Relaxed surfaces of Ba2AuSb (Fm-3m)

Miller indices refer to the conventional cell with roughly a = 8.2 Å. A slab's termination, or an adsorbate's site, needn't be the most stable one. Unless it was free, the lattice is the bulk crystal's, which may come from another functional.

A (111) slab (6 Au, 12 Ba and 6 Sb atoms), relaxed in r2SCAN+rVV10:
24
Lattice="5.7974 0 0 0 10.0413 0 0 0 30.0006" pbc="T T F"
Au 0 10.006 8.235
Ba 2.899 8.541 8.958
Ba 0 3.161 9.084
Sb 0 6.598 10.085
Sb 2.899 1.742 10.279
Ba 2.899 5.067 11.505
Ba 0 9.978 11.469
Au 2.899 8.372 12.523
Au 0 3.344 12.566
Ba 2.899 1.693 13.809
Ba 0 6.671 13.772
Sb 0 0 15
Sb 2.899 5.021 15
Ba 0 3.37 16.228
Ba 2.899 8.348 16.192
Au 0 6.697 17.434
Au 2.899 1.669 17.478
Ba 0 0.063 18.532
Ba 2.899 4.975 18.495
Sb 2.899 8.299 19.721
Sb 0 3.444 19.916
Ba 0 6.88 20.917
Ba 2.899 1.5 21.043
Au 0 0.035 21.765

A (111) slab (3 Au, 6 Ba and 3 Sb atoms), relaxed in r2SCAN+rVV10 with the first 4 atoms held:
12
Lattice="5.7974 0 0 -2.8987 5.0207 0 0 0 28.8172" pbc="T T F"
Au 0 3.347 12.634
Ba 2.899 1.674 13.817
Sb 0 0 15
Ba 0 3.347 16.184
Au 0 0 8.215
Ba 0 3.347 8.774
Sb 2.899 1.674 10.333
Ba 0 0 11.394
Au 2.899 1.674 17.461
Ba 0 0 18.415
Sb 0 3.347 19.994
Ba 2.899 1.674 20.778

A (110) slab (5 Au, 10 Ba and 5 Sb atoms), relaxed in r2SCAN+rVV10:
20
Lattice="5.7974 0 0 0 8.1987 0 0 0 27.3947" pbc="T T F"
Ba 2.899 2.088 7.947
Sb 0 4.099 7.862
Ba 2.899 6.111 7.947
Au 0 0 8.187
Au 2.899 4.099 10.705
Sb 2.899 0 10.783
Ba 0 2.061 10.803
Ba 0 6.137 10.803
Au 0 0 13.697
Ba 2.899 2.036 13.697
Sb 0 4.099 13.697
Ba 2.899 6.163 13.697
Sb 2.899 0 16.612
Ba 0 2.061 16.592
Ba 0 6.137 16.592
Au 2.899 4.099 16.69
Au 0 0 19.208
Ba 2.899 2.088 19.447
Ba 2.899 6.111 19.447
Sb 0 4.099 19.533

A (331) slab (14 Au, 28 Ba and 14 Sb atoms), relaxed in r2SCAN+rVV10:
56
Lattice="11.5947 0 0 2.8987 12.635 0 0 0 28.9664" pbc="T T F"
Au 2.9 12.547 8.22
Ba 5.657 10.78 8.39
Ba 11.733 10.784 8.387
Sb 8.696 8.887 8.74
Sb 2.896 8.665 8.818
Ba 5.848 6.79 9.308
Ba 11.538 6.781 9.286
Au 2.925 4.74 10.02
Au 8.681 4.726 10.029
Ba 11.614 2.545 10.148
Ba 5.781 2.673 10.289
Sb 8.624 0.683 10.733
Sb 2.972 0.657 10.751
Ba 2.89 11.318 11.249
Ba 8.706 11.264 11.317
Au 5.782 9.318 11.538
Au 11.614 9.312 11.542
Ba 2.898 7.332 12.099
Ba 8.698 7.37 12.075
Sb 5.822 5.327 12.547
Sb 11.573 5.305 12.484
Ba 2.881 3.343 13.091
Ba 8.714 3.315 13.108
Au 5.795 1.374 13.503
Au 11.599 1.358 13.493
Ba 5.806 11.985 14.06
Ba 11.588 12.005 14.068
Sb 2.891 9.995 14.455
Sb 8.704 9.955 14.511
Ba 11.602 7.945 14.898
Ba 5.789 7.965 14.907
Au 2.901 5.941 15.463
Au 8.691 5.957 15.474
Ba 5.815 3.972 15.875
Ba 11.577 4 15.858
Sb 2.874 1.988 16.42
Sb 8.718 2.01 16.482
Ba 2.896 12.58 16.892
Ba 8.696 12.618 16.868
Au 5.813 10.632 17.428
Au 11.576 10.638 17.425
Ba 2.889 8.686 17.65
Ba 8.705 8.632 17.718
Sb 11.667 6.632 18.233
Sb 5.724 6.658 18.215
Ba 2.915 4.642 18.677
Ba 8.677 4.77 18.819
Au 5.771 2.575 18.946
Au 11.61 2.589 18.937
Ba 2.848 0.525 19.659
Ba 8.752 0.534 19.68
Sb 8.699 11.285 20.148
Sb 2.898 11.063 20.226
Ba 5.938 9.17 20.577
Ba 11.456 9.166 20.58
Au 8.695 7.403 20.746

A (321) slab (10 Au, 20 Ba and 10 Sb atoms), relaxed in r2SCAN+rVV10:
40
Lattice="10.0413 0 0 3.3471 12.5237 0 0 0 25.6604" pbc="T T F"
Ba 9.935 7.028 7.81
Ba 3.115 0.933 8.026
Sb 1.366 3.848 8.042
Au 8.106 10.269 8.094
Ba 8.24 3.229 9.002
Sb 6.785 6.434 8.996
Ba 5.022 9.448 8.996
Au 0.091 0.118 9.282
Ba 3.537 5.6 9.976
Sb 11.819 8.817 10.046
Ba 10.143 11.867 10.078
Au 5.128 2.367 10.192
Au 10.105 5.375 10.934
Sb 6.678 11.686 11.063
Ba 1.564 2.302 11.326
Ba 8.407 8.496 11.312
Au 5.017 8.054 12.249
Sb 8.224 1.769 12.26
Ba 6.806 5.016 12.274
Ba 3.357 11.227 12.37
Ba 11.705 7.558 13.291
Ba 4.909 1.245 13.386
Sb 3.491 4.493 13.401
Au 10.045 10.731 13.411
Ba 10.151 3.96 14.335
Ba 6.655 10.29 14.348
Sb 8.384 7.1 14.598
Au 1.609 0.887 14.726
Au 6.587 3.895 15.468
Ba 4.919 6.918 15.582
Sb 3.243 9.969 15.614
Ba 8.178 0.662 15.684
Au 11.624 6.144 16.378
Ba 3.475 3.033 16.658
Ba 10.04 9.337 16.665
Sb 8.277 12.351 16.665
Sb 10.348 2.413 17.619
Ba 8.6 5.329 17.635
Au 6.956 8.517 17.567
Ba 5.127 11.757 17.85
